Relaxed structures from a DFT study of B at the coincidence interface of Mo(110) with N-terminated WC-type TaN(0001)

They can include metastable forms and reference structures, such as a clean host or a free molecule. Learned potentials proposed many of the starting structures, and made any amorphous part.

A slab (Mo89N56Ta42), relaxed in r2SCAN with the first 43 atoms held:
187
Lattice="0 7.7175 0 -13.6428 0 0 0 0 34.03" pbc="T T F"
Ta -7.311 0.34 13.397
Ta -13.247 1.516 13.412
Ta -2.503 2.002 13.376
Ta -5.38 2.527 13.371
Ta -8.296 3.112 13.43
Ta -0.578 4.255 13.393
Ta -3.467 4.739 13.373
Ta -6.343 5.292 13.394
Ta -12.262 6.477 13.447
Ta -1.54 6.986 13.381
Ta -4.421 7.488 13.366
Ta -10.272 0.92 13.471
Ta -11.268 3.704 13.487
Ta -9.288 5.874 13.455
N -6.949 1.996 14.668
N -7.91 4.771 14.691
N -5.987 6.945 14.685
N -8.869 7.511 14.684
N -12.034 0.483 14.808
N -1.248 0.929 14.797
N -4.09 1.382 14.767
N -9.873 2.564 14.752
N -13.005 3.226 14.801
N -2.207 3.646 14.785
N -5.044 4.138 14.751
N -0.305 5.943 14.792
N -3.147 6.373 14.777
N -10.993 5.407 14.867
Mo -2.553 1.939 16.229
Mo -5.4 2.187 16.242
Mo -0.736 4.326 16.245
Mo -3.5 4.634 16.224
Mo -1.613 6.983 16.233
Mo -4.436 7.294 16.222
Mo -13.432 1.659 16.27
Mo -9.119 4.539 16.331
Mo -6.352 4.677 16.347
Mo -12.505 6.724 16.314
Mo -10.798 1.793 16.408
Mo -8.129 2.03 16.39
Mo -9.86 7.12 16.394
Mo -7.203 7.239 16.376
Mo -11.783 4.179 16.456
N -1.133 0.95 6.517
N -4.057 1.507 6.498
N -6.984 2.056 6.526
N -12.828 3.148 6.546
N -2.107 3.709 6.506
N -5.033 4.263 6.503
N -7.959 4.81 6.542
N -0.159 5.908 6.531
N -3.082 6.466 6.499
N -6.009 7.019 6.512
N -11.855 0.389 6.556
N -9.906 2.596 6.564
N -10.881 5.35 6.565
N -8.933 7.561 6.554
Ta -2.457 2.038 7.529
Ta -5.388 2.59 7.528
Ta -3.433 4.795 7.524
Ta -6.366 5.344 7.542
Ta -1.483 6.996 7.541
Ta -4.41 7.552 7.521
Ta -7.344 0.38 7.556
Ta -10.271 0.921 7.597
Ta -13.181 1.476 7.572
Ta -8.321 3.133 7.576
Ta -11.241 3.676 7.599
Ta -0.51 4.237 7.557
Ta -9.297 5.885 7.591
Ta -12.211 6.434 7.587
N -1.173 0.915 9.124
N -4.109 1.458 9.104
N -7.05 2.01 9.132
N -2.151 3.668 9.113
N -5.091 4.213 9.109
N -8.026 4.767 9.15
N -0.197 5.879 9.139
N -3.129 6.421 9.106
N -6.071 6.968 9.118
N -11.9 0.367 9.166
N -9.968 2.568 9.173
N -12.867 3.125 9.156
N -10.934 5.325 9.175
N -8.999 7.526 9.162
Ta -7.361 0.352 10.521
Ta -13.203 1.473 10.536
Ta -2.483 2.011 10.493
Ta -5.409 2.554 10.493
Ta -8.336 3.112 10.542
Ta -0.534 4.226 10.519
Ta -3.458 4.762 10.489
Ta -6.385 5.311 10.509
Ta -1.508 6.977 10.504
Ta -4.433 7.515 10.487
Ta -10.284 0.916 10.566
Ta -11.256 3.676 10.572
Ta -9.31 5.872 10.558
Ta -12.229 6.434 10.555
N -4.101 1.441 11.929
N -2.164 3.663 11.944
N -5.073 4.197 11.937
N -3.132 6.407 11.932
N -6.044 6.954 11.939
N -11.914 0.385 12.007
N -1.191 0.92 11.956
N -7.022 2.002 11.95
N -9.959 2.572 12.016
N -12.886 3.145 11.994
N -8.001 4.765 11.974
N -10.94 5.336 12.027
N -0.218 5.894 11.973
N -8.981 7.523 11.99
Mo -0.848 0.584 18.503
Mo -6.304 0.71 18.498
Mo -3.575 0.688 18.473
Mo -1.765 3.199 18.491
Mo -7.24 3.28 18.494
Mo -4.483 3.28 18.483
Mo -13.589 5.703 18.542
Mo -8.166 5.825 18.528
Mo -2.666 5.805 18.479
Mo -5.399 5.855 18.477
Mo -11.801 0.552 18.597
Mo -9.063 0.659 18.604
Mo -12.708 3.112 18.618
Mo -9.971 3.193 18.627
Mo -10.88 5.727 18.607
Mo -2.696 1.949 20.739
Mo -5.415 1.977 20.74
Mo -3.6 4.536 20.722
Mo -4.507 7.118 20.734
Mo -1.789 7.082 20.743
Mo -13.617 1.921 20.775
Mo -10.867 1.915 20.817
Mo -8.122 1.939 20.787
Mo -11.793 4.488 20.808
Mo -9.037 4.499 20.79
Mo -6.319 4.545 20.755
Mo -0.886 4.506 20.759
Mo -12.702 7.059 20.785
Mo -9.947 7.064 20.805
Mo -7.218 7.1 20.769
Mo -11.791 0.638 23.006
Mo -9.047 0.642 23.015
Mo -6.323 0.65 23.002
Mo -0.885 0.642 22.983
Mo -3.607 0.65 22.968
Mo -12.706 3.212 22.997
Mo -9.956 3.215 23.01
Mo -7.233 3.221 23.005
Mo -4.52 3.215 22.98
Mo -1.797 3.219 22.98
Mo -13.619 5.787 22.989
Mo -10.874 5.784 23.015
Mo -8.131 5.803 23.02
Mo -5.417 5.794 22.979
Mo -2.707 5.794 22.968
Mo -13.612 1.927 25.235
Mo -10.878 1.936 25.226
Mo -5.419 1.928 25.238
Mo -2.696 1.933 25.225
Mo -11.791 4.5 25.235
Mo -9.05 4.505 25.242
Mo -6.322 4.503 25.23
Mo -3.605 4.503 25.215
Mo -0.877 4.51 25.221
Mo -12.704 7.081 25.241
Mo -7.224 7.074 25.25
Mo -4.528 7.095 25.229
Mo -1.789 7.072 25.205
Mo -8.12 1.91 25.252
Mo -9.965 7.076 25.254
Mo -9.146 0.641 27.341
Mo -3.529 0.64 27.328
Mo -7.255 3.241 27.327
Mo -4.507 3.28 27.315
Mo -1.776 3.251 27.345
Mo -8.143 5.713 27.325
Mo -5.386 5.756 27.325
Mo -2.7 5.807 27.346
Mo -11.759 0.632 27.367
Mo -0.92 0.657 27.357
Mo -12.698 3.185 27.355
Mo -9.971 3.196 27.358
Mo -10.896 5.748 27.355
Mo -13.622 5.824 27.35

A slab (BMo89N56Ta42), relaxed in r2SCAN with the first 43 atoms held:
188
Lattice="0 7.7175 0 -13.6428 0 0 0 0 34.03" pbc="T T F"
Ta -7.311 0.34 13.397
Ta -13.247 1.516 13.412
Ta -2.503 2.002 13.376
Ta -5.38 2.527 13.371
Ta -8.296 3.112 13.43
Ta -0.578 4.255 13.393
Ta -3.467 4.739 13.373
Ta -6.343 5.292 13.394
Ta -12.262 6.477 13.447
Ta -1.54 6.986 13.381
Ta -4.421 7.488 13.366
Ta -10.272 0.92 13.471
Ta -11.268 3.704 13.487
Ta -9.288 5.874 13.455
N -6.949 1.996 14.668
N -7.91 4.771 14.691
N -5.987 6.945 14.685
N -8.869 7.511 14.684
N -12.034 0.483 14.808
N -1.248 0.929 14.797
N -4.09 1.382 14.767
N -9.873 2.564 14.752
N -13.005 3.226 14.801
N -2.207 3.646 14.785
N -5.044 4.138 14.751
N -0.305 5.943 14.792
N -3.147 6.373 14.777
N -10.993 5.407 14.867
Mo -2.553 1.939 16.229
Mo -5.4 2.187 16.242
Mo -0.736 4.326 16.245
Mo -3.5 4.634 16.224
Mo -1.613 6.983 16.233
Mo -4.436 7.294 16.222
Mo -13.432 1.659 16.27
Mo -9.119 4.539 16.331
Mo -6.352 4.677 16.347
Mo -12.505 6.724 16.314
Mo -10.798 1.793 16.408
Mo -8.129 2.03 16.39
Mo -9.86 7.12 16.394
Mo -7.203 7.239 16.376
Mo -11.783 4.179 16.456
N -1.133 0.951 6.517
N -4.057 1.507 6.498
N -6.984 2.057 6.526
N -12.828 3.149 6.546
N -2.107 3.71 6.506
N -5.033 4.264 6.503
N -7.958 4.81 6.543
N -0.159 5.909 6.531
N -3.081 6.467 6.499
N -6.009 7.02 6.512
N -11.855 0.389 6.556
N -9.906 2.597 6.564
N -10.88 5.35 6.565
N -8.933 7.562 6.554
Ta -2.457 2.038 7.529
Ta -5.387 2.59 7.528
Ta -3.433 4.795 7.524
Ta -6.365 5.345 7.542
Ta -1.482 6.996 7.541
Ta -4.41 7.552 7.521
Ta -7.344 0.381 7.556
Ta -10.271 0.921 7.597
Ta -13.181 1.476 7.572
Ta -8.321 3.134 7.576
Ta -11.241 3.676 7.599
Ta -0.509 4.237 7.556
Ta -9.297 5.886 7.59
Ta -12.211 6.434 7.587
N -1.173 0.915 9.124
N -4.109 1.458 9.104
N -7.05 2.009 9.132
N -2.151 3.668 9.113
N -5.091 4.213 9.109
N -8.025 4.767 9.149
N -0.197 5.879 9.139
N -3.129 6.421 9.105
N -6.071 6.968 9.118
N -11.9 0.366 9.166
N -9.968 2.568 9.173
N -12.867 3.125 9.156
N -10.934 5.325 9.175
N -8.999 7.525 9.162
Ta -7.361 0.352 10.521
Ta -13.203 1.473 10.536
Ta -2.483 2.011 10.493
Ta -5.409 2.554 10.493
Ta -8.336 3.112 10.542
Ta -0.533 4.226 10.519
Ta -3.458 4.762 10.489
Ta -6.385 5.311 10.509
Ta -1.508 6.977 10.504
Ta -4.433 7.515 10.487
Ta -10.284 0.916 10.566
Ta -11.256 3.676 10.572
Ta -9.31 5.872 10.558
Ta -12.229 6.434 10.555
N -4.101 1.441 11.929
N -2.164 3.663 11.944
N -5.073 4.196 11.937
N -3.132 6.407 11.933
N -6.044 6.954 11.939
N -11.914 0.385 12.007
N -1.191 0.92 11.956
N -7.022 2.002 11.95
N -9.959 2.572 12.016
N -12.885 3.145 11.994
N -8.001 4.765 11.974
N -10.94 5.336 12.027
N -0.218 5.893 11.973
N -8.981 7.523 11.99
Mo -0.848 0.586 18.504
Mo -6.303 0.713 18.494
Mo -3.574 0.689 18.474
Mo -1.766 3.201 18.496
Mo -7.239 3.283 18.494
Mo -4.481 3.28 18.482
Mo -13.588 5.706 18.544
Mo -8.166 5.828 18.524
Mo -2.663 5.808 18.476
Mo -5.396 5.857 18.479
Mo -11.803 0.555 18.595
Mo -9.061 0.662 18.604
Mo -12.709 3.116 18.62
Mo -9.974 3.194 18.624
Mo -10.879 5.73 18.61
Mo -5.411 1.982 20.735
Mo -2.69 1.95 20.739
Mo -6.313 4.549 20.748
Mo -3.599 4.539 20.732
Mo -4.498 7.121 20.734
Mo -1.785 7.086 20.744
Mo -13.616 1.927 20.778
Mo -10.866 1.921 20.818
Mo -8.122 1.944 20.787
Mo -11.793 4.492 20.811
Mo -9.034 4.507 20.792
Mo -0.886 4.512 20.767
Mo -12.702 7.066 20.785
Mo -9.953 7.072 20.796
Mo -7.216 7.103 20.767
Mo -11.787 0.645 23.016
Mo -0.879 0.65 22.989
Mo -9.04 0.651 23.01
Mo -6.316 0.654 22.994
Mo -3.609 0.658 22.978
Mo -12.701 3.221 23.008
Mo -9.96 3.216 23.008
Mo -7.225 3.226 22.993
Mo -4.511 3.229 22.974
Mo -1.792 3.225 22.982
Mo -13.615 5.794 23.001
Mo -10.869 5.797 23.014
Mo -8.133 5.807 22.999
Mo -5.414 5.799 22.977
Mo -2.701 5.802 22.98
Mo -10.865 1.943 25.246
Mo -8.127 1.948 25.244
Mo -2.689 1.936 25.214
Mo -11.783 4.512 25.246
Mo -9.046 4.514 25.205
Mo -6.33 4.496 25.226
Mo -3.6 4.508 25.234
Mo -0.874 4.516 25.237
Mo -12.691 7.088 25.246
Mo -7.224 7.075 25.238
Mo -4.506 7.072 25.227
Mo -1.781 7.087 25.228
Mo -13.609 1.947 25.25
Mo -5.429 1.946 25.25
Mo -9.944 7.097 25.259
B -7.644 3.511 26.911
Mo -9.036 0.644 27.344
Mo -6.293 0.593 27.332
Mo -9.902 3.238 27.339
Mo -4.46 3.184 27.332
Mo -8.141 5.715 27.347
Mo -10.852 5.813 27.349
Mo -5.432 5.818 27.345
Mo -3.609 0.643 27.354
Mo -11.776 0.66 27.37
Mo -0.877 0.671 27.354
Mo -12.678 3.231 27.364
Mo -1.824 3.23 27.363
Mo -13.6 5.788 27.364
Mo -2.689 5.817 27.358

A slab (Mo89N56Ta42), relaxed in r2SCAN with the first 43 atoms held:
187
Lattice="0 7.7175 0 -13.6428 0 0 0 0 34.03" pbc="T T F"
Ta -7.311 0.34 13.397
Ta -13.247 1.516 13.412
Ta -2.503 2.002 13.376
Ta -5.38 2.527 13.371
Ta -8.296 3.112 13.43
Ta -0.578 4.255 13.393
Ta -3.467 4.739 13.373
Ta -6.343 5.292 13.394
Ta -12.262 6.477 13.447
Ta -1.54 6.986 13.381
Ta -4.421 7.488 13.366
Ta -10.272 0.92 13.471
Ta -11.268 3.704 13.487
Ta -9.288 5.874 13.455
N -6.949 1.996 14.668
N -7.91 4.771 14.691
N -5.987 6.945 14.685
N -8.869 7.511 14.684
N -12.034 0.483 14.808
N -1.248 0.929 14.797
N -4.09 1.382 14.767
N -9.873 2.564 14.752
N -13.005 3.226 14.801
N -2.207 3.646 14.785
N -5.044 4.138 14.751
N -0.305 5.943 14.792
N -3.147 6.373 14.777
N -10.993 5.407 14.867
Mo -2.553 1.939 16.229
Mo -5.4 2.187 16.242
Mo -0.736 4.326 16.245
Mo -3.5 4.634 16.224
Mo -1.613 6.983 16.233
Mo -4.436 7.294 16.222
Mo -13.432 1.659 16.27
Mo -9.119 4.539 16.331
Mo -6.352 4.677 16.347
Mo -12.505 6.724 16.314
Mo -10.798 1.793 16.408
Mo -8.129 2.03 16.39
Mo -9.86 7.12 16.394
Mo -7.203 7.239 16.376
Mo -11.783 4.179 16.456
N -1.126 0.949 6.517
N -4.05 1.506 6.498
N -6.978 2.057 6.526
N -12.821 3.148 6.547
N -2.1 3.708 6.507
N -5.026 4.263 6.503
N -7.952 4.81 6.543
N -0.152 5.907 6.531
N -3.075 6.466 6.5
N -6.002 7.019 6.512
N -11.848 0.388 6.557
N -9.9 2.596 6.564
N -10.874 5.35 6.565
N -8.927 7.561 6.554
Ta -2.455 2.037 7.53
Ta -5.385 2.59 7.528
Ta -3.431 4.795 7.524
Ta -6.363 5.344 7.542
Ta -1.481 6.996 7.541
Ta -4.408 7.551 7.522
Ta -7.341 0.38 7.557
Ta -10.269 0.921 7.598
Ta -13.179 1.476 7.572
Ta -8.319 3.134 7.576
Ta -11.239 3.676 7.6
Ta -0.507 4.236 7.557
Ta -9.294 5.886 7.591
Ta -12.209 6.434 7.588
N -1.174 0.915 9.124
N -4.11 1.458 9.104
N -7.051 2.009 9.132
N -2.151 3.669 9.113
N -5.091 4.213 9.109
N -8.026 4.767 9.15
N -0.198 5.879 9.139
N -3.13 6.421 9.106
N -6.072 6.968 9.118
N -11.9 0.367 9.166
N -9.968 2.568 9.173
N -12.867 3.125 9.156
N -10.935 5.325 9.175
N -8.999 7.526 9.162
Ta -7.361 0.352 10.521
Ta -13.203 1.473 10.536
Ta -2.483 2.011 10.494
Ta -5.409 2.554 10.494
Ta -8.336 3.112 10.542
Ta -0.533 4.226 10.519
Ta -3.458 4.762 10.489
Ta -6.385 5.311 10.509
Ta -1.508 6.977 10.504
Ta -4.433 7.515 10.487
Ta -10.284 0.916 10.566
Ta -11.256 3.676 10.572
Ta -9.31 5.872 10.559
Ta -12.229 6.434 10.555
N -4.101 1.441 11.929
N -2.164 3.663 11.944
N -5.073 4.196 11.937
N -3.132 6.407 11.933
N -6.044 6.954 11.939
N -11.914 0.385 12.007
N -1.191 0.92 11.956
N -7.022 2.002 11.95
N -9.959 2.572 12.016
N -12.885 3.145 11.994
N -8.001 4.765 11.974
N -10.94 5.336 12.027
N -0.218 5.893 11.973
N -8.981 7.523 11.99
Mo -0.848 0.583 18.501
Mo -6.306 0.71 18.495
Mo -3.576 0.686 18.474
Mo -1.766 3.197 18.493
Mo -7.241 3.279 18.495
Mo -4.483 3.277 18.483
Mo -13.587 5.702 18.543
Mo -8.166 5.824 18.525
Mo -2.665 5.806 18.475
Mo -5.399 5.854 18.478
Mo -11.803 0.55 18.594
Mo -9.062 0.656 18.605
Mo -12.708 3.112 18.619
Mo -9.974 3.19 18.625
Mo -10.878 5.727 18.611
Mo -2.693 1.944 20.736
Mo -5.417 1.979 20.734
Mo -3.605 4.536 20.73
Mo -4.503 7.117 20.73
Mo -1.788 7.079 20.74
Mo -13.616 1.92 20.774
Mo -10.864 1.911 20.818
Mo -8.125 1.942 20.792
Mo -11.791 4.485 20.813
Mo -9.033 4.498 20.793
Mo -6.32 4.544 20.752
Mo -0.889 4.505 20.762
Mo -12.704 7.059 20.783
Mo -9.952 7.063 20.798
Mo -7.221 7.098 20.77
Mo -11.79 0.637 23.011
Mo -6.32 0.646 22.992
Mo -3.612 0.648 22.962
Mo -0.885 0.642 22.98
Mo -9.039 0.652 23.023
Mo -12.705 3.212 23.001
Mo -9.962 3.213 23.018
Mo -7.231 3.219 23.012
Mo -4.513 3.222 22.97
Mo -1.796 3.218 22.974
Mo -13.619 5.785 22.99
Mo -10.87 5.786 23.007
Mo -8.142 5.791 23.01
Mo -5.427 5.784 22.986
Mo -2.704 5.794 22.976
Mo -13.615 1.936 25.235
Mo -10.875 1.929 25.25
Mo -5.435 1.947 25.231
Mo -2.696 1.927 25.202
Mo -11.789 4.508 25.224
Mo -6.327 4.5 25.242
Mo -3.604 4.504 25.224
Mo -0.878 4.501 25.23
Mo -12.704 7.073 25.231
Mo -9.962 7.076 25.242
Mo -7.231 7.074 25.233
Mo -4.51 7.073 25.218
Mo -1.786 7.08 25.217
Mo -8.135 1.928 25.255
Mo -9.031 4.483 25.252
Mo -9.057 0.568 27.325
Mo -6.297 0.609 27.326
Mo -3.609 0.658 27.343
Mo -0.888 0.679 27.349
Mo -10.054 3.213 27.341
Mo -4.434 3.21 27.329
Mo -8.171 5.808 27.33
Mo -2.682 5.824 27.343
Mo -5.417 5.852 27.316
Mo -11.81 0.606 27.353
Mo -12.668 3.206 27.363
Mo -1.83 3.226 27.356
Mo -13.607 5.757 27.351
Mo -10.881 5.77 27.355
